Relaxed structures: RbGeBr2I

One point defect at a time was put into RbGeBr2I: I-on-Ge antisite; Rb vacancy; I vacancy. The perfect cell has 30 atoms. Its lattice was held, and the atoms relaxed.

RbGeBr2I (P21/m), relaxed in HSE06:
{"group": "P2_1/m", "cell": {"a": 6.383, "b": 7.55, "c": 8.881, "beta": 106.45}, "sites": [["Br", "4f", 0.3112, 0.0035, 0.668], ["Ge", "2e", 0.4107, 0.25, 0.8594], ["I", "2e", 0.155, 0.75, 0.1237], ["Rb", "2e", 0.1774, 0.25, 0.3076]]}

RbGeBr2I (started in P21/m), relaxed in r2SCAN:
{"group": "P-1", "cell": {"a": 6.407, "b": 7.461, "c": 8.281, "alpha": 90.0, "beta": 105.07, "gamma": 90.0}, "sites": [["Br", "2i", 0.3044, 0.499, 0.6772], ["Br", "2i", 0.3045, 0.001, 0.6772], ["Ge", "2i", 0.4152, 0.75, 0.8785], ["I", "2i", 0.1645, 0.25, 0.1353], ["Rb", "2i", 0.1894, 0.75, 0.3045]]}

A neutral I-on-Ge antisite in RbGeBr2I (P21/m), 30-atom cell, spin-polarized, relaxed in HSE06:
30
Lattice="6.3827 7.5495 -0.0277 2.4773 -7.5495 -8.5284 -3.9055 7.5495 -8.5007" pbc="T T T"
Rb -0.966 1.948 -14.854
Br 2.122 3.866 -14.256
Br 2.235 7.59 -14.108
Br 1.832 -0.055 -13.91
Br -2.157 3.76 -12.318
Br 5.37 3.697 -11.508
Br -0.944 7.358 -11.177
Rb 2.255 -2.13 -11.066
Rb 2.455 5.8 -11.063
I -0.054 2.995 -10.789
I 1.922 -5.808 -9.9
Ge 5.498 1.799 -9.91
Ge -0.779 9.267 -9.624
I 1.924 9.328 -9.55
I 2.315 2.125 -9.386
Br 5.717 6.898 -9.434
I 3.205 -1.733 -7.471
I 2.995 13.185 -7.36
Ge 5.923 -1.765 -7.312
Ge 5.285 5.923 -7.242
Ge -0.66 5.716 -7.131
I 2.64 5.818 -7.055
Br 5.97 3.568 -6.974
Rb 2.732 9.517 -5.92
Rb 2.837 1.689 -5.721
Br -0.448 3.747 -5.652
Br -0.312 -0.074 -5.44
Br 2.75 7.484 -3.031
Br 2.931 3.576 -2.793
Rb 5.819 5.703 -2.396

A neutral I-on-Ge antisite in RbGeBr2I (P21/m), 30-atom cell, spin-polarized, relaxed in PBEsol:
30
Lattice="6.2475 7.5018 -0.011 2.3913 -7.5018 -7.6004 -3.8562 7.5018 -7.5894" pbc="T T T"
Rb -0.988 1.761 -12.954
Br 2.07 3.77 -12.904
Br -1.865 4.146 -10.849
Br 5.026 -0.136 -10.153
Rb 2.193 5.889 -10.063
Rb 1.96 -1.968 -10.005
Br 5.033 3.706 -9.823
Br -1.067 7.333 -9.562
I 0.132 3.037 -9.359
Br 5.229 7.198 -9.03
I 1.885 -5.766 -8.824
I 1.932 9.407 -8.632
Ge 5.385 1.686 -8.38
I 2.23 1.546 -8.147
Ge -0.698 9.327 -8.054
Ge 5.188 5.75 -6.964
Ge 5.618 -1.821 -6.926
Ge -0.694 5.468 -6.829
I 2.964 -1.809 -6.582
I 2.627 5.559 -6.422
I 2.863 13.035 -6.43
Br 5.882 3.565 -5.864
Br -0.402 -0.103 -5.276
Br 5.969 0.128 -5.296
Br -0.353 7.492 -5.289
Rb 2.852 9.449 -5.175
Br -0.32 3.617 -5.144
Rb 2.838 1.788 -4.733
Rb 5.57 5.696 -2.29
Br 2.679 3.777 -2.052

A neutral I-on-Ge antisite in RbGeBr2I (P21/m), 30-atom cell, spin-polarized, relaxed in r2SCAN:
30
Lattice="6.4059 7.4607 0.1157 2.2971 -7.4607 -7.9564 -4.1088 7.4607 -8.0721" pbc="T T T"
Rb -1.25 1.825 -13.875
Br 1.866 3.778 -13.453
Br 1.95 7.512 -13.262
Br 1.7 -0.006 -13.198
Br -2.375 3.928 -11.585
Br 5.111 3.65 -10.535
Rb 1.885 -2.018 -10.36
Br -1.277 7.252 -10.43
Rb 2.199 5.695 -10.323
I -0.312 3.069 -10.036
I 1.635 -5.797 -9.274
Br 5.284 7.06 -9.067
Ge 5.259 1.691 -9.007
I 1.669 9.228 -9.019
Ge -1.022 9.123 -8.838
I 2.02 1.95 -8.715
Ge -0.745 5.612 -6.955
I 3.052 -1.72 -6.885
Ge 5.756 -1.744 -6.907
Ge 5.256 5.819 -6.896
I 2.943 13.007 -6.835
I 2.682 5.644 -6.429
Br 5.906 3.516 -6.143
Rb 2.764 9.404 -5.539
Br -0.471 3.68 -5.408
Br -0.443 -0.056 -5.299
Rb 2.808 1.739 -5.213
Br 2.638 7.349 -2.762
Br 2.721 3.593 -2.337
Rb 5.598 5.586 -2.178

A neutral Rb vacancy in RbGeBr2I (P21/m), 30-atom cell, spin-polarized, relaxed in HSE06:
29
Lattice="6.3827 7.5495 -0.0277 2.4773 -7.5495 -8.5284 -3.9055 7.5495 -8.5007" pbc="T T T"
Br 2.167 3.9 -14.17
Br 2.07 7.608 -14.035
Br -1.111 3.664 -11.498
Rb 2.075 -1.503 -11.222
Rb 2.036 5.638 -11.171
Br 5.228 7.538 -11.089
Br 5.699 3.668 -10.89
I 1.905 2.042 -9.753
Ge -0.856 2.019 -9.7
Ge 5.988 1.713 -9.476
I 1.221 9.416 -9.345
I 2.366 -5.786 -9.009
I 3.194 12.792 -7.707
I 3.231 -1.693 -7.616
Ge 5.776 5.816 -7.512
I 3.046 5.961 -7.539
Ge -0.493 5.539 -7.335
Ge 5.958 -1.736 -7.224
Rb 2.783 1.819 -6.144
Br 5.87 3.778 -6.118
Br -0.532 7.502 -5.854
Rb 2.799 9.517 -5.754
Br -0.349 -0.05 -5.663
Br -0.33 3.806 -5.556
Br 2.554 -0.008 -3.015
Br 2.541 3.727 -3.022
Rb 6.065 5.239 -2.901
Br 3.259 7.572 -2.704
Ge 2.553 1.857 -1.514

A neutral Rb vacancy in RbGeBr2I (P21/m), 30-atom cell, spin-polarized, relaxed in PBEsol:
29
Lattice="6.2475 7.5018 -0.011 2.3913 -7.5018 -7.6004 -3.8562 7.5018 -7.5894" pbc="T T T"
Br 1.848 3.59 -13.142
Br -1.205 3.641 -10.581
Rb 2.015 -1.258 -10.19
Rb 1.853 5.665 -10.212
Br -1.223 7.352 -9.865
Br 5.449 0.125 -9.546
Br 5.072 7.565 -9.474
Br 5.669 3.792 -9.447
I 1.884 2.243 -8.774
I 1.813 9.265 -8.693
Ge -0.827 2.401 -8.519
Ge -0.878 9.282 -8.295
Ge 6.142 1.931 -7.807
I 2.532 -5.741 -7.583
Ge 5.353 -1.953 -7.123
Ge 5.473 5.778 -7.015
Ge -0.749 5.164 -6.945
I 2.681 -1.688 -6.706
I 2.786 5.708 -6.614
I 2.833 12.67 -6.615
Br -0.471 7.431 -5.851
Br 5.845 -0.013 -5.523
Br 5.749 3.581 -5.548
Br -0.456 0.061 -5.191
Rb 2.634 1.827 -5.183
Rb 2.779 9.318 -5.088
Br -0.332 3.783 -4.913
Rb 5.845 5.37 -2.557
Br 2.623 3.763 -2.268

A neutral Rb vacancy in RbGeBr2I (P21/m), 30-atom cell, spin-polarized, relaxed in r2SCAN:
29
Lattice="6.4059 7.4607 0.1157 2.2971 -7.4607 -7.9564 -4.1088 7.4607 -8.0721" pbc="T T T"
Br 1.892 7.496 -13.378
Br 1.853 3.753 -13.281
Br -1.498 3.637 -10.898
Br 4.916 7.41 -10.484
Rb 1.796 -1.543 -10.448
Rb 1.684 5.643 -10.429
Br 5.404 0.019 -10.285
Br 5.41 3.679 -10.026
Ge -1.248 1.933 -9.162
I 1.521 2.001 -9.182
I 1.19 9.297 -8.872
Ge 5.829 1.756 -8.592
I 2.14 -5.713 -8.34
Ge -0.665 5.48 -7.036
Ge 5.668 5.797 -7.013
I 3.033 12.714 -7.005
Ge 5.768 -1.88 -6.853
I 3.029 -1.738 -6.933
I 2.939 5.811 -6.889
Rb 2.733 1.873 -5.72
Br 5.886 3.732 -5.654
Br -0.585 7.464 -5.582
Br -0.451 0.023 -5.311
Br -0.391 3.746 -5.271
Rb 2.733 9.368 -5.348
Br 2.568 -0.039 -2.748
Br 2.555 3.739 -2.727
Rb 5.962 5.291 -2.475
Ge 2.635 1.837 -1.233

A neutral I vacancy in RbGeBr2I (P21/m), 30-atom cell, spin-polarized, relaxed in HSE06:
29
Lattice="6.3827 7.5495 -0.0277 2.4773 -7.5495 -8.5284 -3.9055 7.5495 -8.5007" pbc="T T T"
Br 1.968 3.883 -14.367
Br 2.127 7.596 -14.259
Rb -1.056 1.857 -14.152
Br 5.154 3.692 -11.467
Rb 2.057 -2.066 -11.254
Br 5.256 0.011 -11.34
Rb 2.18 5.839 -11.226
Br -0.882 -0.012 -11.115
Br -0.801 3.739 -11.035
Ge 5.355 1.903 -9.754
Ge -0.918 9.413 -9.716
I 1.8 9.406 -9.641
I 1.675 -5.564 -9.491
Ge -0.627 1.83 -9.413
I 3.077 -1.556 -7.632
I 3.136 5.348 -7.577
Ge 5.805 -1.759 -7.448
Ge 5.87 5.566 -7.351
Ge -0.547 5.695 -7.372
I 3.107 13.3 -7.434
Rb 2.824 9.415 -6.018
Rb 2.818 1.9 -5.872
Br -0.377 3.761 -5.81
Br 5.896 7.475 -5.767
Br -0.294 7.503 -5.677
Br 6.11 3.79 -5.633
Br 2.774 0.023 -2.882
Br 2.803 3.755 -2.823
Rb 6.097 5.614 -2.617

A neutral I vacancy in RbGeBr2I (P21/m), 30-atom cell, spin-polarized, relaxed in PBEsol (doubtful: it relaxed to a cell whose proportions differ from the given one's by over 8%):
29
Lattice="6.2475 7.5018 -0.011 2.3913 -7.5018 -7.6004 -3.8562 7.5018 -7.5894" pbc="T T T"
Br 2.027 3.769 -12.883
Rb -0.986 1.904 -12.648
Rb 1.909 -2.045 -10.109
Rb 2.052 5.886 -10.13
Br -1.142 7.477 -9.994
Br 4.989 3.769 -9.914
Br 5.003 -0.034 -9.76
Br 5.29 7.456 -9.776
Br -0.877 3.807 -9.661
I 1.853 -5.591 -8.625
I 1.907 9.396 -8.563
Ge -0.82 9.385 -8.37
Ge 5.441 1.923 -8.23
Ge -0.821 1.845 -8.043
Ge 5.556 -1.905 -7.004
Ge 5.587 5.554 -6.937
Ge -0.664 5.706 -6.939
I 2.857 -1.798 -6.626
I 2.882 5.432 -6.649
I 2.902 13.221 -6.523
Br 5.919 0.094 -5.497
Br -0.348 3.696 -5.413
Br -0.414 -0.033 -5.29
Rb 2.726 1.855 -5.312
Br 5.949 3.669 -5.278
Br -0.281 7.548 -5.223
Rb 2.793 9.333 -5.132
Br 2.716 3.788 -2.407
Rb 5.886 5.545 -2.423

A neutral I vacancy in RbGeBr2I (P21/m), 30-atom cell, spin-polarized, relaxed in r2SCAN:
29
Lattice="6.4059 7.4607 0.1157 2.2971 -7.4607 -7.9564 -4.1088 7.4607 -8.0721" pbc="T T T"
Rb -1.31 1.921 -13.424
Br 1.839 3.776 -13.437
Br 4.874 3.69 -10.567
Rb 1.72 -2.009 -10.492
Br 4.882 -0.008 -10.463
Rb 1.863 5.774 -10.482
Br 5.162 7.435 -10.379
Br -1.123 3.727 -10.325
I 1.565 9.352 -9.095
I 1.455 -5.582 -9.015
Ge -1.154 9.329 -9.021
Ge 5.149 1.882 -8.887
Ge -0.853 1.773 -8.771
Ge -0.695 5.678 -7.081
I 2.966 -1.794 -6.951
Ge 5.702 -1.838 -7.002
I 3.005 5.448 -6.92
Ge 5.738 5.524 -6.895
I 2.997 13.157 -6.797
Br -0.422 3.712 -5.553
Rb 2.821 9.286 -5.61
Rb 2.736 1.85 -5.536
Br -0.479 -0.045 -5.4
Br 5.953 0.055 -5.411
Br -0.37 7.482 -5.387
Br 5.991 3.702 -5.226
Br 2.68 -0.006 -2.574
Br 2.665 3.739 -2.567
Rb 5.943 5.576 -2.279
